Relaxed structures from a DFT study of Re on Zr's site in free-standing monolayer 1T-ZrS2

They can include metastable forms and reference structures, such as a clean host or a free molecule. Learned potentials proposed many of the starting structures, and made any amorphous part.

A slab (ReS72Zr35, charge -2, net moment 1 μB), relaxed in r2SCAN+rVV10:
108
Lattice="22.0701 0 0 -11.035 19.1132 0 0 0 19" pbc="T T F"
S 11.006 17.038 7.883
S 16.585 1.036 8.044
S 7.347 4.236 8.037
S 11.037 4.236 8.034
S 14.729 4.236 8.03
S 5.503 7.425 8.047
S 9.192 7.432 8.031
S 12.883 7.433 8.026
S 7.348 10.625 8.04
S 11.036 10.628 8.017
S 9.193 13.832 8.016
S 12.872 13.863 8.036
S 7.365 16.994 8.035
S 20.406 0.931 8.092
S 1.738 0.973 8.067
S 5.481 1.036 8.069
S 9.186 1.042 8.062
S 12.887 1.041 8.058
S 0.011 4.22 8.069
S 3.64 4.21 8.055
S 18.444 4.209 8.05
S -1.822 7.421 8.078
S 1.825 7.42 8.073
S 16.578 7.427 8.052
S -3.669 10.628 8.08
S -0.003 10.614 8.088
S 3.667 10.619 8.069
S 14.726 10.642 8.051
S -5.519 13.835 8.09
S -1.847 13.803 8.094
S 1.836 13.8 8.084
S 5.511 13.816 8.061
S -7.37 17.011 8.065
S -3.703 16.979 8.095
S -0.005 16.976 8.079
S 3.688 16.98 8.074
Zr 11.052 12.826 9.419
Zr -1.767 3.06 9.492
Zr 1.79 3.074 9.536
Zr 5.476 3.139 9.464
Zr 9.18 3.17 9.47
Zr 12.886 3.173 9.467
Zr 16.595 3.157 9.454
Zr -3.658 6.336 9.495
Zr 0.004 6.319 9.535
Zr 3.669 6.33 9.487
Zr 7.347 6.36 9.472
Zr 11.036 6.378 9.459
Zr 14.726 6.369 9.462
Zr -1.845 9.544 9.528
Zr 1.842 9.54 9.522
Zr -5.532 9.581 9.495
Zr 5.528 9.563 9.492
Zr 9.202 9.587 9.464
Zr 12.877 9.593 9.454
Zr -0.008 12.745 9.532
Zr 3.696 12.746 9.519
Zr -7.416 12.846 9.499
Zr -3.712 12.758 9.538
Zr 7.399 12.798 9.479
Zr -1.87 15.939 9.53
Zr 1.851 15.931 9.521
Zr 5.573 15.939 9.526
Zr 9.31 16.056 9.467
Zr -9.347 16.187 9.499
Re -10.858 18.827 9.492
Zr -7.538 19.075 9.528
Zr -3.754 19.105 9.514
Zr -0.014 19.108 9.5
Zr 3.719 19.101 9.504
Zr 7.48 19.1 9.452
Zr -5.6 15.957 9.578
S 0.028 1.908 10.896
S 7.347 2.136 10.93
S 11.04 2.133 10.921
S 14.733 2.129 10.916
S 18.413 2.099 10.918
S -1.832 5.244 10.938
S 1.844 5.27 10.946
S 5.52 5.296 10.917
S 9.201 5.309 10.907
S 12.88 5.308 10.902
S 16.555 5.286 10.911
S -3.687 8.469 10.938
S 3.689 8.473 10.933
S 7.369 8.491 10.913
S 11.04 8.498 10.899
S 14.701 8.489 10.911
S -5.544 11.679 10.943
S 5.538 11.678 10.929
S 9.215 11.694 10.899
S 12.846 11.695 10.906
S 7.396 14.883 10.923
S 11.02 14.887 10.93
S 1.854 18.06 10.944
S 5.571 18.066 10.934
S 9.331 18.092 10.917
S 3.668 2.121 10.956
S 0.001 8.476 10.96
S -1.845 11.672 10.965
S 1.846 11.673 10.957
S -7.407 14.895 10.962
S -3.687 14.869 10.978
S 0.002 14.869 10.962
S 3.693 14.868 10.953
S -5.543 18.068 10.978
S -1.841 18.063 10.953
S -9.22 18.098 11.117

A slab (ReS72Zr35, charge -2, net moment 3 μB), relaxed in r2SCAN+rVV10:
108
Lattice="22.0701 0 0 -11.035 19.1132 0 0 0 19" pbc="T T F"
S 16.575 1.037 8.031
S 20.326 0.957 8.021
S 14.729 4.233 8.046
S 12.882 7.432 8.044
S 11.035 10.632 8.046
S 1.831 13.794 8.05
S 5.513 13.801 8.05
S 9.19 13.828 8.032
S 3.678 16.979 8.05
S 7.35 16.981 8.021
S 10.996 17.118 8.022
S 1.741 1.001 8.093
S 5.487 1.053 8.073
S 9.187 1.056 8.055
S 12.878 1.052 8.051
S 0.022 4.198 8.07
S 3.659 4.218 8.073
S 7.353 4.241 8.062
S 11.041 4.24 8.055
S 18.442 4.202 8.058
S -1.817 7.406 8.069
S 1.831 7.405 8.074
S 5.512 7.421 8.055
S 9.197 7.434 8.055
S 16.575 7.421 8.061
S -3.672 10.617 8.069
S -0.006 10.602 8.067
S 3.671 10.606 8.06
S 7.355 10.619 8.052
S 14.719 10.636 8.061
S -5.525 13.829 8.069
S -1.852 13.799 8.067
S 12.865 13.863 8.059
S -7.384 17.027 8.069
S -3.702 16.989 8.074
S -0.01 16.982 8.059
Re 0.001 -0.001 9.5
Zr 3.623 0.009 9.535
Zr 7.342 0.001 9.506
Zr -1.733 3.003 9.5
Zr 1.824 3.124 9.535
Zr 5.512 3.177 9.501
Zr 9.201 3.182 9.5
Zr 12.893 3.177 9.496
Zr 16.602 3.161 9.461
Zr -3.637 6.3 9.499
Zr -0.003 6.316 9.537
Zr 3.676 6.35 9.506
Zr 7.361 6.369 9.5
Zr 11.044 6.371 9.493
Zr 14.736 6.364 9.478
Zr -1.844 9.534 9.519
Zr 1.838 9.537 9.502
Zr -5.515 9.553 9.498
Zr 5.52 9.553 9.499
Zr 9.203 9.569 9.496
Zr 12.884 9.573 9.478
Zr -3.697 12.742 9.519
Zr -0.004 12.735 9.504
Zr 3.679 12.737 9.498
Zr -7.393 12.806 9.499
Zr 7.364 12.756 9.493
Zr 11.043 12.79 9.462
Zr -5.563 15.945 9.537
Zr -1.853 15.929 9.501
Zr 1.839 15.923 9.498
Zr 5.528 15.929 9.497
Zr 9.216 15.981 9.464
Zr -9.297 16.103 9.5
Zr 0.002 19.109 9.499
Zr 3.698 19.105 9.492
Zr 7.418 19.096 9.464
S 7.362 2.127 10.948
S 11.05 2.124 10.938
S 14.742 2.118 10.924
S 18.424 2.08 10.929
S -1.825 5.244 10.94
S 5.527 5.305 10.948
S 9.209 5.312 10.948
S 12.892 5.307 10.931
S 16.565 5.277 10.928
S -3.679 8.47 10.936
S 3.685 8.487 10.947
S 7.369 8.5 10.939
S 11.047 8.503 10.931
S 14.713 8.489 10.928
S -5.535 11.684 10.936
S 1.843 11.672 10.943
S 5.527 11.685 10.943
S 9.209 11.7 10.925
S 12.857 11.7 10.929
S -7.402 14.904 10.94
S -0.001 14.865 10.942
S 3.686 14.866 10.936
S 7.38 14.888 10.926
S 11.017 14.908 10.93
S 1.853 18.05 10.943
S -1.838 18.053 10.946
S 5.553 18.053 10.926
S 9.298 18.106 10.907
S 0.043 1.99 10.979
S 3.69 2.126 10.978
S 1.85 5.279 10.967
S 0.005 8.475 10.952
S -1.842 11.674 10.953
S -3.689 14.873 10.951
S -9.287 18.15 10.978
S -5.535 18.069 10.967

A slab (ReS72Zr35, charge +2, net moment 1 μB), relaxed in HSE06:
108
Lattice="22.0655 0 0 -11.0328 19.1093 0 0 0 19" pbc="T T F"
S 5.544 1.12 7.97
S 16.51 1.085 7.976
S 0.041 4.229 7.988
S 3.686 4.223 8.04
S 18.347 4.268 7.976
S -1.851 7.419 8.031
S 1.839 7.419 8.034
S -3.692 10.607 8.035
S -0.004 10.613 8.026
S 3.683 10.613 8.042
S 12.835 13.747 7.97
S -5.541 13.787 8.011
S -1.842 13.803 8.015
S 1.839 13.806 8.026
S 5.527 13.807 8.034
S 9.218 13.805 8.04
S -7.4 17.011 7.98
S -3.678 17.014 8.011
S 0 17.002 8.035
S 3.681 17.002 8.03
S 7.39 16.958 7.988
S 20.375 0.975 8.055
S 9.183 1.085 8.064
S 12.867 1.075 8.06
S 7.353 4.253 8.096
S 11.019 4.259 8.099
S 14.686 4.26 8.06
S 5.523 7.421 8.069
S 9.193 7.431 8.104
S 12.853 7.436 8.099
S 16.535 7.427 8.06
S 7.367 10.614 8.069
S 11.025 10.614 8.096
S 14.684 10.613 8.064
S 1.617 0.91 8.156
S 11.053 17.252 8.156
Zr 3.812 0.077 9.283
Zr 18.386 0.065 9.265
Zr 20.168 3.154 9.265
Zr 12.872 15.768 9.283
Zr 1.862 3.224 9.436
Zr -3.667 12.741 9.44
Zr -5.515 15.923 9.388
Zr -1.835 15.913 9.44
Zr 9.172 15.884 9.436
Zr 5.512 15.955 9.45
Zr 11.055 0.005 9.476
Zr 5.541 3.239 9.542
Zr 9.202 3.195 9.538
Zr 12.866 3.188 9.511
Zr 16.525 3.198 9.469
Zr -3.671 6.369 9.492
Zr -0.029 6.357 9.45
Zr 3.664 6.399 9.464
Zr 7.362 6.384 9.533
Zr 14.704 6.372 9.511
Zr 9.184 9.54 9.532
Zr 12.866 9.541 9.538
Zr 16.555 9.532 9.476
Zr -1.837 9.556 9.457
Zr 1.826 9.555 9.458
Zr 5.503 9.562 9.484
Zr -7.319 12.691 9.487
Zr 0.004 12.737 9.46
Zr 3.67 12.749 9.458
Zr 7.323 12.736 9.464
Zr 10.998 12.69 9.542
Zr 1.838 15.921 9.457
Zr -3.618 19.102 9.487
Zr 3.681 19.102 9.492
Zr 11.037 6.367 9.552
Re -10.789 18.968 9.809
S -0.029 1.951 10.795
S 18.422 2.103 10.797
S -1.832 5.218 10.84
S -7.418 14.931 10.832
S -5.607 18.066 10.832
S 5.597 18.085 10.839
S 9.328 18.158 10.795
S 3.651 2.06 10.855
S 7.335 2.099 10.933
S 11.035 2.107 10.94
S 14.733 2.118 10.913
S 1.814 5.255 10.895
S 5.48 5.314 10.944
S 16.565 5.29 10.913
S -3.672 8.49 10.907
S -0.006 8.472 10.884
S 3.658 8.484 10.908
S 14.725 8.498 10.94
S -5.516 11.701 10.905
S -1.849 11.683 10.883
S 1.835 11.679 10.889
S 5.514 11.699 10.908
S 9.17 11.705 10.944
S 12.881 11.707 10.933
S -3.715 14.884 10.856
S -0.01 14.868 10.883
S 3.692 14.878 10.884
S 7.388 14.91 10.895
S 11.074 14.916 10.854
S -1.859 18.035 10.905
S 1.844 18.044 10.907
S 9.18 5.307 10.971
S 12.88 5.302 10.957
S 7.331 8.506 10.95
S 11.026 8.504 10.971
S -9.256 18.083 11.03

A slab (ReS72Zr35, charge +1, net moment 2 μB), relaxed in HSE06:
108
Lattice="22.0655 0 0 -11.0328 19.1093 0 0 0 19" pbc="T T F"
S 5.506 1.07 8.027
S -0.024 4.22 8.037
S 3.674 4.231 8.029
S 1.838 7.42 8.043
S -0.002 10.611 8.041
S -5.539 13.805 8.049
S -1.844 13.804 8.04
S 1.846 13.807 8.05
S -7.404 16.977 8.04
S -3.687 16.995 8.04
S 1.708 0.981 8.052
S 16.598 1.045 8.11
S 20.345 0.959 8.132
S 9.193 1.067 8.064
S 12.889 1.065 8.081
S 7.352 4.246 8.068
S 11.04 4.249 8.084
S 14.728 4.238 8.094
S 18.41 4.204 8.078
S -1.846 7.413 8.053
S 5.519 7.428 8.062
S 9.199 7.437 8.084
S 12.876 7.435 8.092
S 16.552 7.419 8.076
S -3.689 10.61 8.052
S 3.686 10.617 8.054
S 7.366 10.629 8.079
S 11.033 10.636 8.095
S 14.698 10.628 8.075
S 5.536 13.815 8.071
S 9.206 13.857 8.116
S 12.841 13.852 8.083
S 0.005 16.994 8.054
S 3.699 16.997 8.072
S 7.411 17.009 8.121
S 10.999 17.14 8.128
Zr 3.674 0.014 9.408
Zr 1.839 3.175 9.416
Zr 7.355 0 9.483
Zr 11.034 0.001 9.496
Zr 14.713 0.004 9.516
Zr -1.829 3.173 9.5
Zr 5.515 3.187 9.491
Zr 9.195 3.186 9.504
Zr 12.873 3.186 9.52
Zr 16.553 3.178 9.53
Zr -3.674 6.366 9.5
Zr 0.005 6.365 9.471
Zr 3.674 6.37 9.478
Zr 7.356 6.37 9.504
Zr 11.035 6.37 9.521
Zr 14.713 6.368 9.522
Zr -5.516 9.554 9.498
Zr -1.839 9.553 9.474
Zr 1.837 9.555 9.473
Zr 5.515 9.554 9.496
Zr 9.195 9.553 9.52
Zr 12.87 9.557 9.523
Zr -7.357 12.74 9.496
Zr -3.68 12.743 9.47
Zr -0.002 12.739 9.469
Zr 3.676 12.739 9.485
Zr 7.356 12.737 9.51
Zr 11.024 12.744 9.532
Zr -9.195 15.93 9.522
Zr -5.515 15.936 9.46
Zr -1.839 15.924 9.472
Zr 1.837 15.925 9.486
Zr 5.512 15.926 9.5
Re 11.041 19.088 9.49
Zr 9.18 15.932 9.607
Zr 7.364 19.101 9.583
S 0.029 1.964 10.866
S 3.631 2.096 10.879
S 7.335 2.115 10.92
S 11.028 2.117 10.937
S -1.812 5.269 10.923
S 1.83 5.258 10.889
S 5.497 5.296 10.92
S 9.186 5.304 10.94
S 16.568 5.306 10.945
S -3.668 8.486 10.921
S 0 8.479 10.903
S 3.667 8.481 10.912
S 7.346 8.493 10.937
S 14.721 8.5 10.943
S -5.52 11.695 10.919
S -1.843 11.678 10.901
S 1.834 11.675 10.906
S 5.511 11.682 10.928
S 12.88 11.696 10.945
S -7.372 14.908 10.927
S -3.694 14.873 10.898
S -0.007 14.861 10.907
S 3.68 14.864 10.922
S -1.854 18.044 10.913
S 1.839 18.042 10.929
S -5.563 18.063 10.884
S 9.328 18.124 10.947
S -9.309 18.16 10.875
S 14.72 2.118 10.953
S 18.428 2.129 10.962
S 12.876 5.307 10.952
S 11.033 8.498 10.952
S 9.19 11.688 10.953
S 7.348 14.873 10.973
S 11.057 14.889 10.973
S 5.528 18.04 10.965

A slab (ReS72Zr35, charge +1, net moment 2 μB), relaxed in HSE06:
108
Lattice="22.0655 0 0 -11.0328 19.1093 0 0 0 19" pbc="T T F"
S 16.591 1.048 8.017
S 20.363 1 8.029
S 9.183 1.072 8.045
S 12.879 1.065 8.027
S 18.403 4.239 8.002
S 14.713 4.251 8.027
S -1.839 7.419 8.025
S 16.551 7.432 8.038
S -3.685 10.613 8.029
S 0.005 10.606 8.025
S -5.542 13.809 8.043
S -1.841 13.801 8.018
S 1.854 13.799 8.029
S -3.696 16.998 8.034
S 0.007 16.991 8.022
S 3.702 16.982 8.031
S 1.744 0.988 8.085
S 5.462 1.055 8.099
S 0.059 4.207 8.061
S 3.627 4.186 8.109
S 7.33 4.243 8.087
S 11.022 4.255 8.055
S 1.851 7.408 8.052
S 5.512 7.416 8.079
S 9.182 7.439 8.086
S 12.863 7.445 8.061
S 3.694 10.608 8.056
S 7.36 10.623 8.084
S 11.025 10.642 8.093
S 14.694 10.636 8.062
S 5.539 13.806 8.064
S 9.211 13.866 8.123
S 12.851 13.866 8.108
S -7.409 17.024 8.103
S 7.409 16.964 8.084
S 11.02 17.13 8.176
Zr 14.729 0.005 9.445
Re 0.107 0.058 9.378
Zr 16.553 3.174 9.438
Zr 20.217 3.168 9.396
Zr 0.007 12.741 9.447
Zr -1.83 15.925 9.445
Zr 7.373 0.007 9.471
Zr 11.047 0 9.463
Zr 5.519 3.176 9.532
Zr 9.2 3.189 9.495
Zr 12.877 3.186 9.464
Zr -0.028 6.376 9.45
Zr 3.693 6.382 9.492
Zr 7.361 6.366 9.526
Zr 11.038 6.373 9.497
Zr 14.712 6.37 9.471
Zr 18.382 6.366 9.472
Zr -1.84 9.561 9.457
Zr 1.837 9.553 9.465
Zr 5.519 9.565 9.514
Zr 9.198 9.557 9.525
Zr 12.868 9.561 9.506
Zr 16.546 9.554 9.473
Zr -3.675 12.738 9.453
Zr 3.682 12.742 9.479
Zr 7.367 12.746 9.5
Zr 14.701 12.737 9.504
Zr 11.024 12.757 9.532
Zr -5.504 15.913 9.459
Zr 1.845 15.926 9.457
Zr 5.516 15.937 9.482
Zr 7.399 19.103 9.465
Zr 1.831 3.232 9.609
Zr -9.18 15.936 9.593
Zr 9.175 15.96 9.636
Zr -7.325 19.077 9.603
S -0.049 1.929 10.87
S 7.36 2.107 10.932
S 11.046 2.116 10.903
S 14.734 2.12 10.881
S 18.423 2.128 10.868
S -1.833 5.265 10.874
S 5.5 5.306 10.947
S 9.2 5.3 10.937
S 12.885 5.3 10.909
S 16.56 5.29 10.887
S -3.67 8.486 10.893
S -0.007 8.48 10.891
S 3.658 8.479 10.925
S 7.348 8.495 10.947
S 11.039 8.491 10.941
S 14.722 8.489 10.913
S -5.506 11.685 10.904
S -1.837 11.679 10.883
S 1.831 11.676 10.894
S 5.512 11.686 10.93
S 12.881 11.686 10.944
S -3.675 14.867 10.886
S 0 14.863 10.881
S 3.676 14.871 10.904
S -5.5 18.029 10.946
S -1.834 18.041 10.89
S -9.307 18.148 10.917
S 1.856 18.052 10.883
S 5.546 18.073 10.893
S 9.323 18.172 10.874
S 3.654 2.116 10.978
S 1.801 5.297 10.961
S 9.188 11.69 10.954
S -7.334 14.881 10.951
S 7.339 14.879 10.972
S 11.042 14.881 10.998

A slab (ReS72Zr35, net moment 3 μB), relaxed in HSE06:
108
Lattice="22.0655 0 0 -11.0328 19.1093 0 0 0 19" pbc="T T F"
S 1.737 1.001 8.089
S 5.486 1.049 8.069
S 16.579 1.049 8.068
S 20.329 1.001 8.088
S 9.186 1.053 8.067
S 12.879 1.054 8.066
S 0 4.227 8.072
S 3.654 4.226 8.068
S 7.346 4.241 8.06
S 11.033 4.242 8.058
S 14.719 4.241 8.059
S 18.412 4.226 8.067
S -1.832 7.423 8.075
S 1.832 7.423 8.075
S 5.506 7.428 8.067
S 9.19 7.433 8.059
S 12.875 7.433 8.059
S 16.559 7.428 8.066
S -3.674 10.618 8.076
S 0 10.614 8.079
S 3.674 10.618 8.075
S 7.353 10.627 8.068
S 11.033 10.626 8.061
S 14.712 10.627 8.068
S -5.52 13.81 8.078
S -1.841 13.801 8.08
S 1.84 13.801 8.079
S 5.52 13.81 8.076
S 9.2 13.833 8.07
S 12.866 13.833 8.071
S -7.371 16.994 8.074
S -3.688 16.984 8.077
S 0 16.981 8.076
S 3.688 16.984 8.076
S 7.372 16.994 8.073
S 11.033 17.104 8.091
Re 0 0 9.502
Zr 3.632 -0.001 9.506
Zr 7.34 0 9.5
Zr 11.033 -0.001 9.5
Zr 14.726 0 9.498
Zr 18.433 -0.001 9.504
Zr -1.814 3.14 9.502
Zr 1.814 3.14 9.503
Zr 5.504 3.178 9.488
Zr 9.19 3.182 9.49
Zr 12.876 3.182 9.489
Zr 16.562 3.178 9.487
Zr -3.668 6.353 9.5
Zr 0 6.352 9.513
Zr 3.668 6.353 9.5
Zr 7.351 6.368 9.49
Zr 11.033 6.369 9.487
Zr 14.715 6.368 9.489
Zr -1.839 9.548 9.509
Zr 1.839 9.548 9.509
Zr -5.515 9.553 9.499
Zr 5.515 9.553 9.499
Zr 9.193 9.559 9.492
Zr 12.872 9.559 9.492
Zr -3.682 12.742 9.512
Zr 0 12.738 9.512
Zr 3.682 12.742 9.511
Zr -7.362 12.753 9.502
Zr 7.363 12.753 9.501
Zr 11.033 12.753 9.489
Zr -5.531 15.932 9.515
Zr -1.843 15.926 9.511
Zr 1.843 15.926 9.51
Zr 5.53 15.932 9.513
Zr -9.219 15.965 9.506
Zr 9.218 15.965 9.506
S 0 2.007 10.918
S 3.663 2.115 10.933
S 7.347 2.125 10.925
S 11.033 2.126 10.924
S 14.719 2.125 10.924
S 18.403 2.115 10.932
S -1.834 5.279 10.933
S 1.834 5.279 10.934
S 5.513 5.299 10.925
S 9.193 5.307 10.92
S 12.873 5.307 10.919
S 16.552 5.298 10.924
S -3.68 8.482 10.932
S 0 8.483 10.94
S 3.68 8.482 10.933
S 7.358 8.49 10.925
S 11.033 8.493 10.921
S 14.708 8.49 10.925
S -5.526 11.68 10.934
S -1.841 11.675 10.941
S 1.841 11.675 10.941
S 5.526 11.68 10.933
S 9.2 11.684 10.926
S 12.865 11.684 10.926
S -7.377 14.881 10.937
S -3.685 14.867 10.942
S 0 14.865 10.941
S 3.685 14.867 10.94
S 7.377 14.881 10.936
S 11.033 14.88 10.935
S -9.296 18.107 10.918
S -5.543 18.057 10.936
S -1.846 18.054 10.933
S 1.847 18.054 10.933
S 5.543 18.057 10.935
S 9.295 18.107 10.918

A slab (ReS72Zr35, charge -1, net moment 2 μB), relaxed in HSE06:
108
Lattice="22.0655 0 0 -11.0328 19.1093 0 0 0 19" pbc="T T F"
S 1.709 1.036 8.022
S 20.362 1.04 8.015
S 3.653 4.239 8.035
S 7.344 4.235 8.044
S 14.731 4.236 8.049
S 18.419 4.24 8.039
S 0.004 4.26 8.025
S 5.456 1.033 8.068
S 9.18 1.039 8.07
S 12.894 1.039 8.07
S 16.618 1.036 8.069
S 11.038 4.233 8.05
S -1.832 7.439 8.059
S 1.839 7.439 8.056
S 5.513 7.429 8.054
S 9.196 7.424 8.057
S 12.881 7.425 8.062
S 16.559 7.431 8.062
S -3.678 10.627 8.073
S 0.003 10.63 8.071
S 3.683 10.627 8.067
S 7.362 10.623 8.067
S 11.039 10.614 8.068
S 14.713 10.623 8.074
S -5.528 13.82 8.093
S -1.842 13.815 8.088
S 1.847 13.816 8.086
S 5.536 13.821 8.088
S 9.211 13.824 8.088
S 12.865 13.825 8.092
S -7.409 16.983 8.09
S -3.706 16.974 8.091
S 0.003 16.976 8.087
S 3.714 16.975 8.088
S 7.417 16.984 8.087
S 11.036 17.088 8.106
Zr 5.476 3.142 9.447
Zr 7.273 -0.002 9.502
Zr 18.641 -0.001 9.5
Re 22.06 -0.001 9.501
Zr -1.788 3.139 9.456
Zr 1.797 3.137 9.454
Zr 16.598 3.141 9.453
Zr 9.183 3.158 9.468
Zr 12.892 3.158 9.47
Zr -3.662 6.348 9.488
Zr 3.67 6.348 9.483
Zr 7.346 6.348 9.483
Zr 14.728 6.347 9.491
Zr 0.005 6.363 9.491
Zr 11.037 6.351 9.485
Zr 9.195 9.547 9.492
Zr 12.878 9.546 9.498
Zr -5.512 9.552 9.501
Zr -1.837 9.559 9.499
Zr 1.845 9.559 9.497
Zr 5.52 9.553 9.491
Zr 11.036 12.742 9.504
Zr -7.362 12.756 9.513
Zr -3.686 12.757 9.511
Zr 0.004 12.754 9.512
Zr 3.695 12.758 9.506
Zr 7.37 12.758 9.507
Zr -1.85 15.947 9.534
Zr 1.86 15.947 9.533
Zr 5.566 15.964 9.549
Zr 9.245 15.967 9.543
Zr 12.831 15.966 9.547
Zr -7.594 19.106 9.503
Zr 0.006 19.107 9.503
Zr 3.773 19.107 9.502
Zr -5.555 15.963 9.554
S 0.003 2.019 10.897
S 3.625 2.123 10.912
S 7.326 2.133 10.912
S 11.036 2.131 10.916
S 14.747 2.131 10.915
S 18.451 2.121 10.914
S -1.822 5.283 10.908
S 1.832 5.283 10.906
S 5.505 5.288 10.903
S 9.191 5.293 10.91
S 12.88 5.292 10.913
S 16.569 5.287 10.91
S -3.67 8.484 10.925
S 0.005 8.492 10.926
S 3.68 8.483 10.919
S 7.355 8.479 10.92
S 11.035 8.477 10.923
S 14.717 8.48 10.927
S -5.519 11.675 10.939
S -1.838 11.68 10.936
S 1.848 11.679 10.934
S 5.527 11.673 10.932
S 9.2 11.664 10.935
S 12.871 11.665 10.939
S -5.578 18.072 10.934
S -1.853 18.066 10.934
S 1.861 18.065 10.934
S 5.586 18.069 10.933
S 11.036 14.843 10.975
S -7.38 14.864 10.965
S -3.69 14.868 10.955
S 0.004 14.87 10.95
S 3.698 14.867 10.951
S 7.387 14.862 10.96
S -9.326 18.07 10.981
S 9.329 18.065 10.985

A slab (ReS72Zr35, charge -1, net moment 2 μB), relaxed in HSE06:
108
Lattice="22.0655 0 0 -11.0328 19.1093 0 0 0 19" pbc="T T F"
S 1.701 1.032 8.025
S 20.361 1.046 8.011
S 3.648 4.242 8.027
S 7.337 4.237 8.032
S 11.033 4.238 8.034
S 14.729 4.243 8.036
S 18.419 4.247 8.035
S -0.002 4.265 8.022
S 5.508 7.434 8.048
S 9.191 7.431 8.049
S 5.449 1.031 8.068
S 9.173 1.037 8.06
S 12.889 1.039 8.054
S 16.617 1.037 8.056
S -1.837 7.447 8.066
S 1.832 7.444 8.057
S 12.879 7.434 8.059
S 16.558 7.44 8.067
S -3.682 10.633 8.093
S -0.004 10.633 8.083
S 3.677 10.63 8.069
S 7.359 10.627 8.068
S 11.037 10.621 8.076
S 14.711 10.63 8.092
S -5.532 13.821 8.118
S -1.849 13.814 8.105
S 1.84 13.814 8.089
S 5.532 13.82 8.087
S 9.21 13.825 8.096
S 12.864 13.827 8.113
S -7.413 16.98 8.107
S -3.713 16.97 8.101
S -0.004 16.972 8.085
S 3.71 16.973 8.079
S 7.417 16.983 8.082
S 11.036 17.086 8.115
Zr 1.792 3.141 9.446
Zr 5.472 3.145 9.44
Zr 16.595 3.143 9.439
Zr 3.436 0 9.508
Zr 7.269 0 9.502
Zr 11.035 0 9.491
Zr 14.802 0 9.486
Zr 18.641 0.001 9.49
Re 22.045 -0.001 9.505
Zr -1.793 3.142 9.458
Zr 9.179 3.161 9.453
Zr 12.889 3.16 9.451
Zr 7.342 6.35 9.472
Zr 14.724 6.349 9.486
Zr -3.667 6.351 9.491
Zr 0 6.365 9.493
Zr 3.666 6.351 9.478
Zr 11.033 6.353 9.472
Zr 9.192 9.548 9.493
Zr 12.874 9.548 9.506
Zr -5.516 9.555 9.518
Zr -1.841 9.562 9.515
Zr 1.841 9.562 9.501
Zr 5.516 9.555 9.49
Zr 11.033 12.744 9.519
Zr -7.366 12.759 9.538
Zr -3.69 12.76 9.537
Zr 0.001 12.757 9.526
Zr 3.691 12.761 9.507
Zr 7.366 12.759 9.509
Zr -1.854 15.95 9.543
Zr 1.856 15.95 9.529
Zr 5.562 15.967 9.544
Zr 9.24 15.968 9.548
Zr -5.56 15.965 9.573
Zr 12.825 15.97 9.568
S -0.001 2.023 10.894
S 3.62 2.13 10.908
S 7.325 2.139 10.904
S 11.034 2.135 10.9
S 14.741 2.134 10.897
S 18.442 2.123 10.906
S -1.827 5.284 10.91
S 1.83 5.284 10.902
S 5.503 5.289 10.895
S 9.188 5.293 10.896
S 12.874 5.29 10.9
S 16.562 5.285 10.904
S -3.674 8.481 10.938
S 0.004 8.491 10.934
S 3.678 8.483 10.919
S 7.351 8.477 10.915
S 11.029 8.473 10.922
S 14.71 8.475 10.934
S 1.848 11.681 10.941
S 5.523 11.674 10.933
S 9.193 11.664 10.941
S 3.695 14.872 10.949
S -5.579 18.081 10.944
S -1.853 18.074 10.933
S 1.859 18.072 10.922
S 5.581 18.075 10.921
S -5.523 11.674 10.963
S -1.838 11.681 10.956
S 12.864 11.664 10.956
S 11.027 14.846 10.988
S -7.384 14.869 10.987
S -3.69 14.875 10.974
S 0.005 14.876 10.957
S 7.38 14.866 10.961
S -9.333 18.078 10.989
S 9.318 18.068 10.987
